Relaxed surfaces of NaSr5Zn6O12 (P21)

Miller indices refer to the conventional cell with roughly a = 11.4 Å, b = 5.7 Å, c = 10.0 Å, beta = 90.2°. A slab's termination, or an adsorbate's site, needn't be the most stable one. Unless it was free, the lattice is the bulk crystal's, which may come from another functional.

A (110) slab (6 Na, 72 O, 30 Sr and 36 Zn atoms, net moment 4.8 μB), relaxed in r2SCAN with the first 54 atoms held:
144
Lattice="9.9637 0 0 0.0127 12.7353 0 0 0 29.934" pbc="T T F"
Zn 4.982 1.844 11.994
Zn 8.306 1.75 11.953
Zn 1.681 1.874 12.004
Zn 3.299 10.773 12.818
Zn 6.724 10.786 12.815
Zn 9.946 10.777 12.815
Sr 0.004 4.234 13.275
Sr 6.653 4.232 13.266
Sr 3.329 4.264 13.297
O 6.647 8.895 13.418
O 0.014 8.915 13.455
O 3.345 8.93 13.491
O 1.661 11.614 13.497
O 5.003 11.583 13.473
O 8.328 11.648 13.499
O 8.294 2.296 13.839
O 1.68 2.338 13.882
O 4.99 2.31 13.867
O 1.661 6.063 13.893
O 4.986 6.123 13.93
O 8.328 6.085 13.919
Zn 0.043 7.131 14.185
Zn 3.265 7.126 14.179
Zn 6.69 7.132 14.19
Sr 0.009 0.498 14.6
Sr 3.323 0.508 14.596
Sr 6.647 0.464 14.589
Na 8.324 9.545 15.276
Sr 5.066 9.566 15.345
Sr 1.604 9.578 15.353
Zn 8.296 2.925 15.739
Zn 1.671 3.04 15.808
Zn 4.994 2.951 15.757
O 9.935 3.956 15.949
O 3.355 3.987 15.963
O 6.653 3.982 15.955
O 0.012 7.726 16.063
O 6.644 7.689 16.071
O 3.342 7.768 16.057
O 3.336 11.231 16.399
O 6.635 11.223 16.4
O 0.054 11.252 16.416
O 8.296 1.14 16.485
O 1.683 1.2 16.493
O 4.986 1.169 16.498
Na 1.665 5.889 16.641
Sr 4.923 5.82 16.665
Sr 8.386 5.807 16.66
Zn 8.319 11.91 17.068
Zn 1.693 12.035 17.119
Zn 4.995 12.004 17.109
Zn 3.299 8.198 17.933
Zn 6.724 8.211 17.93
Zn 9.946 8.203 17.93
Zn 3.322 0.64 7.977
Zn 6.712 0.627 7.994
Zn 9.903 0.639 8.01
O 8.304 1.658 8.174
O 1.643 1.53 8.309
O 5.007 1.52 8.305
Sr 0.02 6.8 8.431
Sr 3.319 6.816 8.439
Sr 6.647 6.792 8.403
O 3.334 11.622 8.537
O 6.708 11.594 8.474
O 9.91 11.608 8.506
O 4.986 5.085 8.737
O 8.304 5.092 8.737
O 1.659 8.692 8.672
O 1.676 5.098 8.778
O 8.319 8.647 8.791
O 4.999 8.681 8.798
Zn 3.299 9.776 8.962
Zn 6.691 9.777 8.978
Zn 9.971 9.777 8.977
Sr 6.65 3.242 9.399
Sr 0.013 3.268 9.423
Sr 3.318 3.27 9.42
Na 8.316 11.982 10.383
Sr 1.611 12.091 10.375
Sr 5.057 12.088 10.359
Zn 8.302 5.543 10.696
Zn 4.99 5.557 10.695
Zn 1.671 5.638 10.768
O 3.349 6.612 10.918
O 6.649 6.601 10.909
O 9.948 6.591 10.916
O 6.652 10.238 10.96
O 0.018 10.254 10.961
O 3.335 10.289 10.956
O 0.036 1.106 11.277
O 3.324 1.066 11.299
O 6.627 1.078 11.264
O 8.299 3.732 11.35
O 1.684 3.782 11.365
O 4.983 3.754 11.358
Sr 4.929 8.432 11.575
Sr 8.378 8.423 11.568
Na 1.668 8.505 11.571
Sr 3.331 1.633 18.398
Sr 6.654 1.615 18.386
Sr 9.963 1.602 18.383
O 6.647 6.316 18.541
O 0.03 6.341 18.558
O 3.35 6.362 18.609
O 1.662 9.025 18.619
O 5.001 8.994 18.598
O 8.33 9.073 18.609
O 1.67 3.458 18.857
O 4.975 3.5 18.977
O 8.331 3.48 18.968
O 1.692 12.515 18.992
O 5.004 12.505 18.99
O 8.306 12.487 18.964
Zn 0.063 4.532 19.155
Zn 3.262 4.54 19.174
Zn 6.677 4.534 19.251
Sr 0.028 10.706 19.629
Sr 3.339 10.706 19.632
Sr 6.653 10.678 19.619
Na 8.318 6.701 20.486
Sr 5.091 6.863 20.529
Sr 1.603 6.86 20.569
Zn 4.988 0.311 21.02
Zn 8.298 0.266 21.019
O 0.052 4.999 21.045
Zn 1.664 0.369 21.052
O 3.335 1.418 21.098
O 6.653 1.418 21.135
O 9.941 1.388 21.093
O 3.317 5.051 21.07
Na 1.672 3.294 21.229
O 6.623 4.934 21.175
O 8.312 11.143 21.432
Sr 4.892 3.307 21.522
Sr 8.401 3.325 21.52
O 1.703 11.247 21.474
O 4.987 11.213 21.468
O 0.079 8.576 21.719
O 3.342 8.569 21.703
O 6.619 8.554 21.689
Zn 8.326 9.327 21.953
Zn 1.702 9.502 22.08
Zn 4.994 9.471 22.077
